Relaxed surfaces of TiMo3 (Immm)

Miller indices refer to the conventional cell with roughly a = 3.2 Å, b = 4.4 Å, c = 8.9 Å. A slab's termination, or an adsorbate's site, needn't be the most stable one. Unless it was free, the lattice is the bulk crystal's, which may come from another functional.

A (112) slab (12 Mo and 4 Ti atoms), relaxed in RPBE:
16
Lattice="5.279 0 0 0.9237 5.4033 0 0 0 21.5027" pbc="T T F"
Ti 4.306 2.065 7.415
Mo 1.513 0.676 7.497
Mo 1.823 3.411 7.454
Mo 4.816 4.763 7.465
Mo 5.262 0.054 9.591
Mo 2.895 1.377 9.626
Mo 0.525 2.744 9.634
Ti 3.36 4.073 9.619
Ti 1.468 0.736 11.884
Mo 4.303 2.065 11.868
Mo 1.933 3.432 11.877
Mo 4.845 4.755 11.911
Mo 0.012 0.046 14.038
Mo 3.005 1.398 14.048
Mo 3.315 4.133 14.006
Ti 0.522 2.744 14.088

A (112) slab with H added as an adsorbate (1 H, 12 Mo and 4 Ti atoms), relaxed in RPBE with the first 8 atoms held:
17
Lattice="5.279 0 0 0.9237 5.4033 0 0 0 21.5027" pbc="T T F"
Mo 1.513 0.676 6.247
Ti 4.306 2.065 6.165
Mo 1.823 3.411 6.204
Mo 4.816 4.763 6.215
Mo 5.262 0.054 8.341
Mo 2.895 1.377 8.376
Mo 0.525 2.744 8.384
Ti 3.36 4.073 8.369
Ti 1.469 0.736 10.635
Mo 4.304 2.067 10.619
Mo 1.934 3.438 10.636
Mo 4.846 4.761 10.654
Mo 5.276 0.077 12.788
Mo 3.002 1.375 12.806
Mo 3.301 4.157 12.782
Ti 0.518 2.754 12.868
H 2.313 2.835 13.895

A (112) slab with H added as an adsorbate (1 H, 12 Mo and 4 Ti atoms), relaxed in RPBE with the first 8 atoms held:
17
Lattice="5.279 0 0 0.9237 5.4033 0 0 0 21.5027" pbc="T T F"
Mo 1.513 0.676 6.247
Ti 4.306 2.065 6.165
Mo 1.823 3.411 6.204
Mo 4.816 4.763 6.215
Mo 5.262 0.054 8.341
Mo 2.895 1.377 8.376
Mo 0.525 2.744 8.384
Ti 3.36 4.073 8.369
Ti 1.465 0.737 10.636
Mo 4.31 2.069 10.607
Mo 1.937 3.43 10.636
Mo 4.838 4.752 10.658
Mo 5.285 0.062 12.812
Mo 3.007 1.425 12.818
Mo 3.332 4.104 12.762
Ti 0.499 2.758 12.85
H 1.719 0.223 13.828

A (112) slab with H added as an adsorbate (1 H, 12 Mo and 4 Ti atoms), relaxed in RPBE with the first 8 atoms held:
17
Lattice="5.279 0 0 0.9237 5.4033 0 0 0 21.5027" pbc="T T F"
Mo 1.513 0.676 6.247
Ti 4.306 2.065 6.165
Mo 1.823 3.411 6.204
Mo 4.816 4.763 6.215
Mo 5.262 0.054 8.341
Mo 2.895 1.377 8.376
Mo 0.525 2.744 8.384
Ti 3.36 4.073 8.369
Ti 1.47 0.732 10.635
Mo 4.308 2.062 10.607
Mo 1.929 3.431 10.636
Mo 4.839 4.751 10.656
Mo 3.345 4.09 12.748
Mo 5.285 0.053 12.822
Mo 2.995 1.411 12.818
Ti 0.5 2.744 12.855
H 1.309 1.164 13.811

A (010) slab (12 Mo and 4 Ti atoms), relaxed in RPBE:
16
Lattice="3.1856 0 0 0 9.0234 0 0 0 21.3916" pbc="T T F"
Ti 0 0 7.369
Mo 0 4.512 7.414
Mo 1.593 2.377 7.46
Mo 1.593 6.646 7.46
Mo 1.593 0 9.522
Mo 0 2.238 9.558
Ti 1.593 4.512 9.641
Mo 0 6.785 9.558
Ti 0 0 11.751
Mo 1.593 2.274 11.834
Mo 1.593 6.75 11.834
Mo 0 4.512 11.87
Mo 0 2.134 13.931
Mo 0 6.889 13.931
Mo 1.593 0 13.977
Ti 1.593 4.512 14.022

A (010) slab with H added as an adsorbate (1 H, 24 Mo and 8 Ti atoms), relaxed in RPBE with the first 16 atoms held:
33
Lattice="6.3713 0 0 0 9.0234 0 0 0 21.3916" pbc="T T F"
Ti 0 0 6.119
Ti 3.186 0 6.119
Mo 1.593 2.377 6.21
Mo 4.778 2.377 6.21
Mo 0 4.512 6.164
Mo 3.186 4.512 6.164
Mo 1.593 6.646 6.21
Mo 4.778 6.646 6.21
Mo 1.593 0 8.272
Mo 4.778 0 8.272
Mo 0 2.238 8.308
Mo 3.186 2.238 8.308
Mo 0 6.785 8.308
Mo 3.186 6.785 8.308
Ti 1.593 4.512 8.391
Ti 4.778 4.512 8.391
Ti 0 0 10.493
Ti 3.186 0.002 10.501
Mo 1.596 2.28 10.58
Mo 4.776 2.28 10.58
Mo 0 4.512 10.626
Mo 3.186 4.517 10.618
Mo 1.595 6.746 10.582
Mo 4.776 6.746 10.582
Mo 1.588 0.015 12.724
Mo 4.783 0.015 12.724
Mo 3.186 2.124 12.676
Mo 0 2.15 12.707
Mo 0 6.916 12.673
Mo 3.186 6.877 12.682
Ti 1.579 4.521 12.804
Ti 4.792 4.521 12.804
H 0 3.693 13.831

A (010) slab with H added as an adsorbate (1 H, 24 Mo and 8 Ti atoms), relaxed in RPBE with the first 16 atoms held:
33
Lattice="6.3713 0 0 0 9.0234 0 0 0 21.3916" pbc="T T F"
Ti 0 0 6.119
Ti 3.186 0 6.119
Mo 1.593 2.377 6.21
Mo 4.778 2.377 6.21
Mo 0 4.512 6.164
Mo 3.186 4.512 6.164
Mo 1.593 6.646 6.21
Mo 4.778 6.646 6.21
Mo 1.593 0 8.272
Mo 4.778 0 8.272
Mo 0 2.238 8.308
Mo 3.186 2.238 8.308
Mo 0 6.785 8.308
Mo 3.186 6.785 8.308
Ti 1.593 4.512 8.391
Ti 4.778 4.512 8.391
Ti 3.187 0.002 10.504
Ti 6.37 0.002 10.504
Mo 1.593 2.273 10.583
Mo 4.778 2.27 10.572
Mo 3.187 4.51 10.618
Mo 6.37 4.51 10.618
Mo 4.778 6.747 10.578
Mo 1.593 6.751 10.575
Mo 4.778 0.003 12.735
Mo 3.193 2.134 12.712
Mo 6.364 2.134 12.712
Mo 3.189 6.877 12.688
Mo 6.368 6.877 12.688
Mo 1.593 8.984 12.719
Ti 1.593 4.542 12.776
Ti 4.778 4.521 12.777
H 1.593 2.772 13.721
